Relaxed structures: Cmcm SnSe(010) on F-43m ZnTe(110)

3 cells of SnSe(010) on 2 of ZnTe(110), with [100] along [1-10]; the film is strained by +1.1% and −4.1% in the plane and +0.7% along its normal. The learned potential PET-MAD placed the film on the substrate, for up to three pairs of terminations. DFT then relaxed up to 6 Å on each side of the interface, with the rest of the substrate held and the rest of the film rigid, and the same atoms of each slab alone.

The interface (24 Se, 24 Sn, 18 Te and 18 Zn atoms), relaxed in r2SCAN+rVV10:
84
Lattice="4.303 0 0 0 12.1707 0 0 0 56" pbc="T T F"
Te 2.148 4.4 7.329
Te 2.148 10.485 7.329
Zn 4.298 5.62 8.057
Zn 4.298 11.705 8.057
Zn 2.15 3.059 9.59
Zn 2.15 9.144 9.59
Te 4.3 1.528 9.695
Te 4.3 7.613 9.695
Te 2.152 4.547 11.798
Zn 0.001 6.075 11.842
Te 2.152 10.633 11.798
Zn 0.001 12.16 11.842
Te 0 1.521 13.964
Zn 2.151 3.043 13.964
Te 0 7.607 13.964
Zn 2.151 9.128 13.964
Zn 0 0 16.116
Te 2.151 4.564 16.116
Zn 0 6.085 16.116
Te 2.151 10.649 16.116
Te 0 1.521 18.267
Zn 2.151 3.043 18.267
Te 0 7.607 18.267
Zn 2.151 9.128 18.267
Zn 0.005 0.035 20.447
Te 2.162 4.52 20.443
Zn 0.011 6.049 20.383
Te 2.157 10.689 20.39
Te 0.015 7.679 22.459
Zn 2.163 3.016 22.646
Zn 2.165 9.208 22.554
Te 0.014 1.48 22.669
Zn 0.03 5.734 24.116
Zn 0.049 11.827 24.573
Te 2.182 4.509 24.809
Te 2.2 10.413 24.854
Sn 0.378 0.471 27.72
Sn 0.365 8.63 27.783
Sn 0.344 4.546 27.88
Se 2.256 2.477 28.159
Se 2.263 6.584 28.154
Se 2.256 10.657 28.288
Se 0.101 0.486 30.412
Se 0.112 8.631 30.504
Se 0.114 4.537 30.595
Sn 2.496 2.499 30.881
Sn 2.516 6.595 30.875
Sn 2.512 10.651 30.97
Sn 2.182 0.49 33.793
Sn 2.182 4.547 33.793
Sn 2.182 8.604 33.793
Se 0.033 2.52 34.078
Se 0.033 6.577 34.078
Se 0.033 10.634 34.078
Se 2.184 0.492 36.516
Se 2.184 4.548 36.516
Se 2.184 8.605 36.516
Sn 0.03 2.517 36.801
Sn 0.03 6.574 36.801
Sn 0.03 10.631 36.801
Sn 0.031 0.49 39.704
Sn 0.031 4.547 39.704
Sn 0.031 8.604 39.704
Se 2.184 2.52 39.989
Se 2.184 6.577 39.989
Se 2.184 10.634 39.989
Se 0.033 0.492 42.427
Se 0.033 4.548 42.427
Se 0.033 8.605 42.427
Sn 2.181 2.517 42.712
Sn 2.181 6.574 42.712
Sn 2.181 10.631 42.712
Sn 1.793 0.429 45.633
Sn 1.793 4.486 45.633
Sn 1.793 8.543 45.633
Se 4.203 2.462 45.941
Se 4.203 6.518 45.941
Se 4.203 10.575 45.941
Se 2.07 0.432 48.348
Se 2.07 4.489 48.348
Se 2.07 8.546 48.348
Sn 3.994 2.458 48.661
Sn 3.994 6.515 48.661
Sn 3.994 10.572 48.661

The strained slab of Cmcm SnSe(010) alone (24 Se and 24 Sn atoms), relaxed in r2SCAN+rVV10:
48
Lattice="4.303 0 0 0 12.1707 0 0 0 34.56" pbc="T T F"
Sn 0.354 0.505 6.878
Sn 0.354 4.563 6.882
Sn 0.354 8.617 6.879
Se 2.273 2.535 7.222
Se 2.274 6.591 7.222
Se 2.274 10.647 7.219
Se 0.131 0.508 9.577
Se 0.131 4.565 9.58
Se 0.131 8.621 9.577
Sn 2.521 2.536 9.927
Sn 2.522 6.592 9.927
Sn 2.521 10.649 9.924
Sn 2.153 0.523 12.82
Sn 2.153 4.58 12.82
Sn 2.153 8.636 12.82
Se 0.003 2.552 13.105
Se 0.003 6.609 13.105
Se 0.003 10.666 13.105
Se 2.155 0.524 15.543
Se 2.155 4.581 15.543
Se 2.155 8.638 15.543
Sn 0.001 2.55 15.828
Sn 0.001 6.607 15.828
Sn 0.001 10.664 15.828
Sn 0.001 0.523 18.73
Sn 0.001 4.58 18.73
Sn 0.001 8.636 18.73
Se 2.155 2.552 19.016
Se 2.155 6.609 19.016
Se 2.155 10.666 19.016
Se 0.003 0.524 21.454
Se 0.003 4.581 21.454
Se 0.003 8.638 21.454
Sn 2.152 2.55 21.739
Sn 2.152 6.607 21.739
Sn 2.152 10.664 21.739
Sn 1.764 0.462 24.66
Sn 1.764 4.519 24.66
Sn 1.764 8.575 24.66
Se 4.173 2.494 24.968
Se 4.173 6.551 24.968
Se 4.173 10.608 24.968
Se 2.04 0.465 27.374
Se 2.04 4.522 27.374
Se 2.04 8.579 27.374
Sn 3.965 2.491 27.688
Sn 3.965 6.547 27.688
Sn 3.965 10.604 27.688
